Relaxed point defects in SrMg2As2 (P-3m1)

Each is one defect in a periodic cell, named by the atoms that it adds and removes. Nearby atoms may have rearranged, and its site needn't be the most stable one. Unless it was free, the lattice is the bulk crystal's, which may come from another functional.

One interstitial Mg atom (As38Mg39Sr19, charge +2), relaxed in r2SCAN+rVV10:
96
Lattice="11.0039 -3.8119 -7.3839 -2.2008 11.4356 -7.3839 13.2047 0 7.3839" pbc="T T T"
As 10.931 6.399 -12.754
Mg 8.804 4.902 -12.081
Mg 8.802 7.623 -11.073
Mg 8.8 2.51 -10.132
Mg 6.444 6.258 -10.061
Mg 11.162 6.261 -10.063
Mg 15.431 6.359 -10.126
As 8.803 5.164 -9.391
As 6.675 8.849 -9.395
As 11 1.278 -9.306
As 13.269 5.048 -9.293
As 2.211 8.892 -9.312
Sr 8.789 0.012 -7.405
Sr 13.224 0.011 -7.412
Sr 6.582 3.801 -7.353
Sr 11.018 3.8 -7.36
Sr 15.439 3.797 -7.377
Sr 4.384 7.618 -7.356
Sr 13.224 7.623 -7.357
Sr 17.587 7.624 -7.408
Sr 8.801 7.623 -7.318
As 15.469 -1.232 -5.477
As 8.806 2.534 -5.459
As 13.205 2.532 -5.451
As 6.6 6.353 -5.452
As 11.012 6.354 -5.457
As 4.392 10.167 -5.453
As 8.801 10.169 -5.45
As 11.004 -1.352 -5.374
As 4.392 2.548 -5.445
As 17.624 2.555 -5.441
As 2.188 6.361 -5.444
As 15.419 6.353 -5.445
As 19.882 6.397 -5.368
Mg 8.644 -2.449 -4.702
Mg 13.362 -2.446 -4.704
Mg 6.592 1.294 -4.642
Mg 11.006 1.302 -4.633
Mg 15.412 1.295 -4.643
Mg 19.793 1.256 -4.634
Mg 4.399 5.084 -4.637
Mg 8.808 5.085 -4.642
Mg 13.208 5.08 -4.64
Mg 17.582 5.068 -4.625
Mg 2.226 8.879 -4.627
Mg 6.602 8.894 -4.637
Mg 11.004 8.896 -4.635
Mg 15.38 8.888 -4.64
Mg 6.577 -1.255 -2.754
Mg 15.429 -1.256 -2.756
Mg 8.789 2.558 -2.75
Mg 19.803 -1.268 -2.741
Mg 11.002 -1.09 -2.684
Mg 4.403 2.539 -2.744
Mg 17.599 2.517 -2.739
Mg 13.218 2.556 -2.747
Mg 2.21 6.33 -2.74
Mg 11.007 6.349 -2.749
Mg 6.604 6.351 -2.746
Mg 15.383 6.356 -2.742
Mg 8.803 10.164 -2.746
Mg 13.205 10.165 -2.744
As 13.129 -2.585 -2.012
As 17.592 -2.541 -1.936
As 2.202 1.27 -1.929
As 6.615 1.263 -1.937
As 11.001 1.336 -1.915
As 15.387 1.257 -1.94
As 19.806 1.28 -1.93
As 17.542 5.044 -1.904
As 4.41 5.075 -1.937
As 8.807 5.087 -1.946
As 13.201 5.084 -1.937
As 6.612 8.894 -1.932
As 11.005 8.891 -1.931
Sr 4.419 0.006 -0.025
Sr 8.801 0.017 0.027
Sr 13.208 0.02 0.032
Sr 17.572 0.014 -0.004
Sr 6.629 3.831 -0.016
Sr 11.003 3.812 0.001
Sr 15.377 3.793 0.019
Sr 8.799 7.604 -0.028
Sr 13.206 7.607 -0.025
As 15.395 -1.27 1.935
As 19.742 -1.236 1.911
As 8.806 2.54 1.939
As 13.2 2.537 1.949
As 11.005 6.288 1.918
Mg 6.623 1.268 2.745
Mg 15.403 1.272 2.749
Mg 11 1.275 2.751
Mg 13.218 5.066 2.753
Mg 13.199 2.539 4.644
As 10.996 1.27 5.459
Sr 13.206 0.001 7.321

As in place of one Mg atom (As39Mg37Sr19, charge +2, atomic moments summing to 0.5 μB), relaxed in r2SCAN+rVV10:
95
Lattice="11.0039 -3.8119 -7.3839 -2.2008 11.4356 -7.3839 13.2047 0 7.3839" pbc="T T T"
As 10.997 6.342 -12.841
Mg 8.798 5.062 -12.035
Mg 6.626 6.301 -10.158
Mg 10.966 6.305 -10.158
Mg 8.797 2.529 -10.118
Mg 15.403 6.349 -10.13
As 6.656 8.928 -9.362
As 11.001 1.264 -9.292
As 8.795 5.079 -9.317
As 13.185 5.115 -9.319
As 2.229 8.879 -9.318
Sr 8.755 0.021 -7.407
Sr 13.246 0.026 -7.407
Sr 6.581 3.817 -7.38
Sr 11.002 3.826 -7.397
Sr 15.415 3.818 -7.392
Sr 17.587 7.608 -7.403
Sr 4.365 7.598 -7.328
Sr 8.797 7.595 -7.332
Sr 13.232 7.61 -7.333
As 15.411 -1.263 -5.457
As 8.789 2.543 -5.458
As 13.212 2.546 -5.457
As 19.804 6.342 -5.457
As 11.003 6.355 -5.451
As 4.4 10.161 -5.451
As 8.804 10.169 -5.456
As 11.002 -1.269 -5.352
As 4.389 2.544 -5.437
As 17.61 2.55 -5.445
As 15.398 6.35 -5.446
As 2.193 6.355 -5.43
As 6.6 6.351 -5.444
Mg 8.731 -2.582 -4.698
Mg 13.272 -2.58 -4.699
Mg 6.577 1.28 -4.651
Mg 15.424 1.286 -4.654
Mg 11.001 1.352 -4.699
Mg 19.799 1.273 -4.63
Mg 4.396 5.081 -4.628
Mg 8.805 5.084 -4.641
Mg 13.197 5.084 -4.641
Mg 17.594 5.085 -4.646
Mg 2.201 8.898 -4.639
Mg 6.603 8.892 -4.633
Mg 11.005 8.895 -4.629
Mg 15.401 8.882 -4.638
As 11 -1.273 -2.757
Mg 6.572 -1.224 -2.774
Mg 15.43 -1.214 -2.775
Mg 8.742 2.533 -2.776
Mg 13.261 2.537 -2.774
Mg 19.79 -1.271 -2.735
Mg 4.389 2.546 -2.736
Mg 17.613 2.556 -2.743
Mg 6.607 6.344 -2.74
Mg 11.004 6.343 -2.744
Mg 15.399 6.34 -2.745
Mg 2.194 6.363 -2.731
Mg 8.802 10.158 -2.738
Mg 13.212 10.158 -2.732
As 13.144 -2.505 -1.979
As 11.002 1.201 -1.981
As 17.566 -2.545 -1.936
As 21.997 -2.544 -1.912
As 2.191 1.267 -1.909
As 6.595 1.27 -1.931
As 15.408 1.279 -1.934
As 19.794 1.272 -1.93
As 8.821 5.048 -1.937
As 4.401 5.089 -1.932
As 13.188 5.05 -1.934
As 17.613 5.111 -1.935
As 6.603 8.886 -1.939
As 11.008 8.879 -1.934
Sr 4.407 -0.013 -0.012
Sr 17.591 0.006 0.004
Sr 6.61 3.823 0.001
Sr 15.403 3.815 0.016
Sr 8.8 7.61 -0.005
Sr 13.206 7.606 0.001
Sr 10.997 11.381 -0.024
Sr 8.778 0.013 0.053
Sr 13.231 0.021 0.058
Sr 11.003 3.843 0.059
As 15.406 -1.27 1.948
As 19.795 -1.268 1.928
As 8.799 2.54 1.945
As 11.005 6.346 1.947
As 13.2 2.544 1.951
Mg 6.598 1.263 2.745
Mg 11 1.273 2.762
Mg 15.401 1.274 2.762
Mg 13.206 5.079 2.764
Mg 13.195 2.537 4.66

As in place of one Mg atom (As39Mg37Sr19, charge +3), relaxed in r2SCAN+rVV10:
95
Lattice="11.0039 -3.8119 -7.3839 -2.2008 11.4356 -7.3839 13.2047 0 7.3839" pbc="T T T"
As 10.991 6.333 -12.848
Mg 8.795 5.047 -12.04
Mg 6.644 6.287 -10.173
Mg 10.94 6.293 -10.173
Mg 8.794 2.521 -10.112
Mg 15.399 6.346 -10.128
As 6.739 8.971 -9.398
As 11 1.258 -9.274
As 8.791 5.073 -9.314
As 13.17 5.136 -9.318
As 2.249 8.874 -9.315
Sr 8.731 0.027 -7.415
Sr 13.265 0.035 -7.413
Sr 6.57 3.818 -7.377
Sr 11.001 3.833 -7.4
Sr 15.419 3.822 -7.391
Sr 17.573 7.597 -7.408
Sr 4.353 7.589 -7.302
Sr 8.793 7.576 -7.3
Sr 13.236 7.606 -7.307
As 15.415 -1.261 -5.461
As 8.78 2.541 -5.464
As 13.217 2.546 -5.462
As 19.803 6.332 -5.464
As 8.804 10.166 -5.454
As 4.381 2.543 -5.43
As 17.614 2.551 -5.443
As 6.597 6.345 -5.437
As 15.394 6.345 -5.44
As 2.189 6.353 -5.42
As 11.002 6.352 -5.447
As 4.397 10.156 -5.447
As 11.001 -1.268 -5.257
Mg 8.698 -2.604 -4.731
Mg 13.301 -2.6 -4.731
Mg 6.564 1.281 -4.656
Mg 15.434 1.291 -4.66
Mg 11 1.386 -4.732
Mg 19.796 1.27 -4.624
Mg 4.391 5.078 -4.62
Mg 8.806 5.077 -4.638
Mg 13.194 5.08 -4.639
Mg 17.59 5.085 -4.646
Mg 2.196 8.898 -4.636
Mg 6.602 8.887 -4.625
Mg 11.005 8.891 -4.62
Mg 15.402 8.875 -4.634
As 10.998 -1.277 -2.769
Mg 6.571 -1.206 -2.787
Mg 15.426 -1.19 -2.788
Mg 8.719 2.513 -2.791
Mg 13.28 2.521 -2.788
Mg 19.778 -1.271 -2.728
Mg 4.383 2.548 -2.73
Mg 17.617 2.565 -2.742
Mg 6.609 6.334 -2.736
Mg 11.005 6.332 -2.741
Mg 15.397 6.332 -2.743
Mg 2.189 6.369 -2.723
Mg 8.801 10.152 -2.733
Mg 13.216 10.153 -2.724
As 13.057 -2.458 -2.014
As 10.999 1.096 -2.017
As 17.537 -2.545 -1.934
As 21.989 -2.547 -1.899
As 2.184 1.264 -1.894
As 6.59 1.267 -1.928
As 15.411 1.283 -1.931
As 19.786 1.271 -1.925
As 8.833 5.02 -1.936
As 13.178 5.025 -1.931
As 4.401 5.094 -1.926
As 17.622 5.129 -1.933
As 6.603 8.88 -1.936
As 11.012 8.868 -1.93
Sr 4.41 -0.021 -0.016
Sr 17.581 0.007 0.008
Sr 6.614 3.822 0.004
Sr 15.4 3.814 0.024
Sr 8.8 7.597 -0.005
Sr 13.207 7.593 0.002
Sr 10.992 11.355 -0.033
Sr 8.763 0.017 0.086
Sr 13.244 0.027 0.092
Sr 11.002 3.845 0.084
As 19.787 -1.269 1.923
As 15.407 -1.272 1.958
As 8.796 2.536 1.954
As 13.197 2.541 1.96
As 11.006 6.336 1.954
Mg 6.591 1.257 2.749
Mg 10.997 1.27 2.774
Mg 15.398 1.274 2.773
Mg 13.206 5.074 2.776
Mg 13.189 2.532 4.671

One Mg vacancy (As38Mg37Sr19, charge -2), relaxed in r2SCAN+rVV10:
94
Lattice="11.0039 -3.8119 -7.3839 -2.2008 11.4356 -7.3839 13.2047 0 7.3839" pbc="T T T"
As 11.001 6.388 -12.815
Mg 8.805 5.115 -12.019
Mg 8.803 2.559 -10.14
Mg 6.565 6.385 -10.11
Mg 11.047 6.377 -10.11
Mg 15.409 6.357 -10.138
As 10.999 1.277 -9.353
As 13.226 5.048 -9.324
As 8.806 5.088 -9.324
As 2.163 8.907 -9.326
As 6.523 8.855 -9.279
Sr 8.805 7.705 -7.506
Sr 11.007 -3.795 -7.39
Sr 8.814 -0.004 -7.389
Sr 13.195 -0.007 -7.389
Sr 6.618 3.811 -7.391
Sr 11.002 3.789 -7.365
Sr 15.398 3.799 -7.381
Sr 4.393 7.628 -7.405
Sr 13.216 7.617 -7.404
Sr 17.642 7.649 -7.362
As 11.005 -1.265 -5.663
As 4.404 2.543 -5.467
As 17.604 2.542 -5.456
As 2.194 6.355 -5.463
As 6.605 6.362 -5.464
As 11.002 6.354 -5.461
As 4.402 10.174 -5.459
As 8.799 10.165 -5.457
As 15.38 -1.278 -5.436
As 8.822 2.53 -5.437
As 13.185 2.526 -5.437
As 15.418 6.356 -5.45
As 19.817 6.389 -5.43
Mg 19.806 1.272 -4.658
Mg 4.406 5.086 -4.662
Mg 8.8 5.087 -4.659
Mg 6.6 8.903 -4.668
Mg 10.998 8.896 -4.675
Mg 6.621 1.266 -4.644
Mg 15.385 1.259 -4.64
Mg 13.206 5.077 -4.648
Mg 17.624 5.088 -4.641
Mg 2.194 8.906 -4.647
Mg 15.413 8.913 -4.65
Mg 8.979 -2.431 -4.51
Mg 13.03 -2.436 -4.51
Mg 11 1.074 -4.516
Mg 19.821 -1.274 -2.768
Mg 4.409 2.531 -2.764
Mg 2.203 6.343 -2.76
Mg 6.596 6.369 -2.76
Mg 10.999 6.362 -2.76
Mg 8.797 10.17 -2.766
Mg 13.192 10.17 -2.77
Mg 6.603 -1.31 -2.729
Mg 15.406 -1.325 -2.732
Mg 17.589 2.525 -2.75
Mg 8.843 2.569 -2.734
Mg 13.158 2.562 -2.734
Mg 15.408 6.367 -2.747
As 2.206 1.271 -1.975
As 19.808 1.271 -1.956
As 4.403 5.075 -1.957
As 10.993 8.903 -1.959
As 13.286 -2.59 -1.896
As 17.649 -2.544 -1.943
As 6.603 1.272 -1.948
As 15.395 1.258 -1.947
As 10.999 1.359 -1.9
As 8.782 5.123 -1.944
As 13.213 5.119 -1.943
As 17.588 5.053 -1.94
As 6.597 8.905 -1.943
Sr 8.866 -0.033 -0.123
Sr 13.132 -0.045 -0.127
Sr 4.382 0.021 0.016
Sr 17.615 -0.008 -0.008
Sr 6.592 3.802 -0.008
Sr 10.996 3.828 -0.027
Sr 15.395 3.801 -0.021
Sr 8.802 7.65 -0.002
Sr 13.191 7.653 -0.003
As 15.401 -1.269 1.912
As 19.835 -1.272 1.949
As 8.802 2.543 1.914
As 13.201 2.54 1.913
As 10.999 6.371 1.928
Mg 6.603 1.278 2.725
Mg 11.003 1.269 2.706
Mg 15.396 1.267 2.709
Mg 13.196 5.083 2.723
Mg 13.207 2.542 4.624
As 11.008 1.27 5.41
